Relaxed point defects in GeAs2Se4 (R-3m)

Each is one defect in a periodic cell, named by the atoms that it adds and removes. Nearby atoms may have rearranged, and its site needn't be the most stable one. Unless it was free, the lattice is the bulk crystal's, which may come from another functional.

One As vacancy (As17Ge9Se36), relaxed in r2SCAN+D4:
62
Lattice="5.7288 9.9225 0 -11.4575 0 0 15.2767 11.025 12.6201" pbc="T T T"
Ge -3.892 0.094 0.031
Ge -3.829 6.73 0.016
Ge -5.607 9.894 0.034
Ge -9.497 3.227 0.064
Ge -7.528 6.625 0.113
Ge -0.025 6.682 0.061
Se -5.694 7.714 1.524
Se -3.769 11.011 1.474
Se -0.01 11.079 1.476
Se -3.784 4.347 1.599
Se -7.678 4.41 1.59
Se 0.083 4.403 1.619
Se 1.933 7.616 1.591
Se -1.928 7.706 1.598
Se 3.757 11.061 1.675
As 1.778 5.522 3.049
As -2.031 5.738 3.329
As 2.203 12.229 3.258
As 5.775 5.577 3.669
As 0.056 8.93 3.704
As 5.788 11.953 3.718
As 3.919 8.824 3.775
As 9.601 12.102 3.76
Se -3.777 6.57 4.821
Se -0.101 6.712 4.778
Se 3.904 13.204 4.8
Se 3.959 6.665 4.963
Se 1.992 9.804 5.025
Se 5.734 9.881 5.021
Se -1.73 9.972 4.988
Se 7.62 13.064 4.98
Se -0.08 13.348 4.965
Se 7.718 10.913 7.586
Se 11.473 11.119 7.634
Se 9.444 14.275 7.641
Se 5.851 7.669 7.709
Se 3.661 11.192 7.729
Se 5.687 14.349 7.721
Se 13.348 14.36 7.708
Se 1.922 7.556 7.791
Se 9.552 7.689 7.767
As 9.514 12.092 8.858
As 7.704 8.816 8.985
As 13.258 12.221 8.979
As 5.43 12.278 9.148
As 7.643 15.363 9.066
As 11.611 15.561 9.124
As 15.301 15.533 9.31
As 3.62 8.693 9.414
As 11.426 8.731 9.456
Se 13.349 9.794 10.923
Se 15.339 13.254 10.892
Se 13.344 16.486 10.898
Se 9.535 16.563 10.909
Se 17.137 16.553 10.892
Se 5.653 9.889 11.028
Se 9.61 9.865 10.967
Se 7.627 13.163 11.047
Se 11.403 13.245 11.125
Ge 7.612 11.07 12.591
Ge 9.429 14.251 12.574
Ge 13.239 14.322 12.58

One Ge vacancy (As18Ge8Se36), relaxed in r2SCAN+D4:
62
Lattice="5.7288 9.9225 0 -11.4575 0 0 15.2767 11.025 12.6201" pbc="T T T"
Ge -3.645 0.008 0
Ge -3.905 6.842 0.074
Ge -0.012 6.755 0.139
Ge 3.895 6.829 0.076
Se -5.74 7.805 1.546
Se 1.91 7.733 1.624
Se -1.92 7.761 1.61
Se -3.79 11.083 1.573
Se 0.009 11.126 1.639
Se 3.798 11.063 1.55
Se -7.641 4.418 1.712
Se -3.817 4.419 1.715
Se 0 4.38 1.715
As -1.901 12.228 3.186
As 1.845 12.24 3.181
As -5.73 5.482 3.261
As -1.945 5.546 3.434
As 1.948 5.549 3.383
As 5.734 12.405 3.438
As -0.006 8.79 3.712
As 3.819 8.788 3.753
As 7.634 8.79 3.763
Se 0.006 13.321 4.706
Se 7.62 13.324 4.797
Se 3.866 13.372 4.826
Se -3.807 6.605 4.905
Se -0.004 6.637 4.908
Se 3.799 6.591 4.885
Se -1.922 9.862 5
Se 1.906 9.859 4.999
Se 5.723 9.805 5.075
Se 3.828 11.146 7.542
Se 7.646 11.09 7.618
Se 11.474 11.085 7.618
Se 9.554 14.312 7.708
Se 13.356 14.342 7.712
Se 5.753 14.359 7.733
Se 1.93 7.624 7.82
Se 5.685 7.576 7.792
Se 9.541 7.628 7.912
As 1.917 12.159 8.855
As 5.731 12.161 8.864
As 9.556 12.158 8.904
As 3.815 8.542 9.18
As 7.598 15.402 9.235
As 11.492 15.399 9.179
As 7.704 8.706 9.434
As 11.452 8.724 9.437
As 15.277 15.468 9.359
Se 13.368 16.53 10.904
Se 17.19 16.53 10.906
Se 9.551 16.57 10.903
Se 9.543 9.823 10.979
Se 13.339 9.865 11.044
Se 7.64 13.215 10.997
Se 11.472 13.187 11.008
Se 5.75 9.886 11.069
Se 15.29 13.143 11.072
Ge 5.656 14.118 12.544
Ge 13.453 14.106 12.542
Ge 9.56 14.193 12.479
Ge 13.191 20.941 12.618

One Se vacancy (As18Ge9Se35), relaxed in r2SCAN+rVV10:
62
Lattice="11.4594 0 0 -5.7297 -9.9241 0 -19.0989 -11.0268 -12.5654" pbc="T T T"
Ge -22.955 -17.833 -12.562
Ge -17.127 -20.863 -12.545
Ge -15.23 -17.804 -12.52
Ge -17.075 -14.41 -12.517
Ge -13.375 -14.216 -12.42
Ge -15.355 -11.084 -12.448
Se -17.203 -16.527 -10.974
Se -11.435 -13.272 -10.955
Se -15.26 -13.226 -11
Se -9.531 -9.951 -11.022
Se -5.704 -9.956 -10.957
Se -9.561 -16.521 -10.78
Se -7.681 -13.25 -10.758
Se -13.309 -9.895 -10.829
Se -13.316 -16.653 -10.709
As -11.242 -15.346 -9.317
As -7.649 -15.709 -9.229
As -11.694 -9.05 -9.058
As -3.963 -8.942 -9.097
As -7.64 -8.453 -8.953
As -6.136 -12.406 -8.936
As -15.22 -15.302 -8.845
As -8.727 -12.311 -8.76
As -13.478 -12.064 -8.796
Se -9.387 -14.385 -7.663
Se -1.935 -7.784 -7.699
Se -5.664 -7.716 -7.654
Se -5.761 -14.42 -7.589
Se -11.597 -11.011 -7.609
Se -3.886 -10.991 -7.573
Se -9.441 -7.489 -7.567
Se -13.391 -14.202 -7.541
Se -5.912 -10.049 -5.085
Se -9.558 -9.83 -5.037
Se -7.495 -6.653 -5.004
Se -7.668 -13.25 -4.912
Se -3.921 -13.192 -4.852
Se -1.827 -9.834 -4.861
Se -3.764 -6.605 -4.911
Se -0.006 -6.58 -4.924
Se -11.435 -13.337 -4.829
As -7.631 -8.858 -3.782
As 0.081 -8.755 -3.687
As -5.683 -5.637 -3.666
As -5.847 -12.094 -3.634
As -1.926 -5.49 -3.448
As 1.755 -5.311 -3.376
As -9.658 -12.33 -3.332
As -3.523 -8.848 -3.325
As -1.924 -12.173 -3.115
Se 0.034 -4.463 -1.751
Se -3.727 -10.974 -1.679
Se -1.967 -7.719 -1.745
Se -3.754 -4.371 -1.738
Se 3.725 -4.344 -1.651
Se 0.013 -11.162 -1.64
Se -7.681 -11.008 -1.607
Se -5.714 -7.745 -1.537
Se 1.93 -7.709 -1.535
Ge 9.412 -3.223 -0.137
Ge 5.613 -9.898 -0.047
Ge 0.171 -6.62 -0.024

One As vacancy (As17Ge9Se36), relaxed in r2SCAN+rVV10:
62
Lattice="11.4594 0 0 -5.7297 -9.9241 0 -19.0989 -11.0268 -12.5654" pbc="T T T"
Ge -11.364 -11.075 -12.552
Ge -22.808 -17.629 -12.539
Ge -17.278 -14.337 -12.489
Ge -13.296 -14.336 -12.507
Ge -7.719 -11.111 -12.528
Ge -15.322 -17.737 -12.447
Se -9.504 -16.563 -11.078
Se -7.671 -13.263 -11.077
Se -17.174 -16.508 -10.974
Se -13.459 -16.511 -10.97
Se -11.46 -13.207 -10.967
Se -9.57 -9.952 -11.034
Se -13.438 -9.922 -10.963
Se -15.32 -13.296 -10.943
Se -5.675 -9.893 -10.892
As -15.189 -15.328 -9.486
As -3.878 -9.098 -9.296
As -13.129 -12.119 -9.239
As -11.39 -15.528 -8.882
As -5.898 -12.094 -8.869
As -11.429 -8.891 -8.913
As -7.69 -15.465 -8.83
As -7.684 -8.912 -8.822
Se -13.252 -14.302 -7.789
Se -3.875 -11.078 -7.76
Se -11.513 -11.038 -7.753
Se -9.595 -14.494 -7.595
Se -5.853 -14.245 -7.598
Se -7.683 -11.019 -7.575
Se -9.571 -7.853 -7.616
Se -5.856 -7.736 -7.565
Se -1.788 -7.711 -7.617
Se -7.761 -13.243 -5.015
Se -3.758 -6.67 -4.97
Se 0.004 -6.522 -4.964
Se -11.485 -13.223 -4.854
Se -3.791 -13.208 -4.89
Se -9.648 -9.995 -4.91
Se -5.535 -9.874 -4.883
Se -1.889 -9.916 -4.907
Se -7.764 -6.551 -4.828
As -1.925 -5.471 -3.733
As -9.589 -12.176 -3.618
As -3.702 -8.778 -3.618
As -5.473 -11.967 -3.463
As 0.025 -8.986 -3.502
As 1.863 -5.496 -3.525
As -1.848 -12.194 -3.308
As -7.637 -8.615 -3.214
As -5.79 -5.446 -3.185
Se -3.83 -11.089 -1.721
Se -0.032 -10.988 -1.714
Se 1.936 -7.718 -1.711
Se -5.826 -7.648 -1.694
Se -3.893 -4.431 -1.655
Se 3.854 -4.38 -1.727
Se -7.633 -10.951 -1.599
Se -0.043 -4.373 -1.582
Se -1.879 -7.687 -1.51
Ge -1.859 -9.818 -0.045
Ge 0 -6.484 -0.041
Ge -1.856 -3.312 -0.026
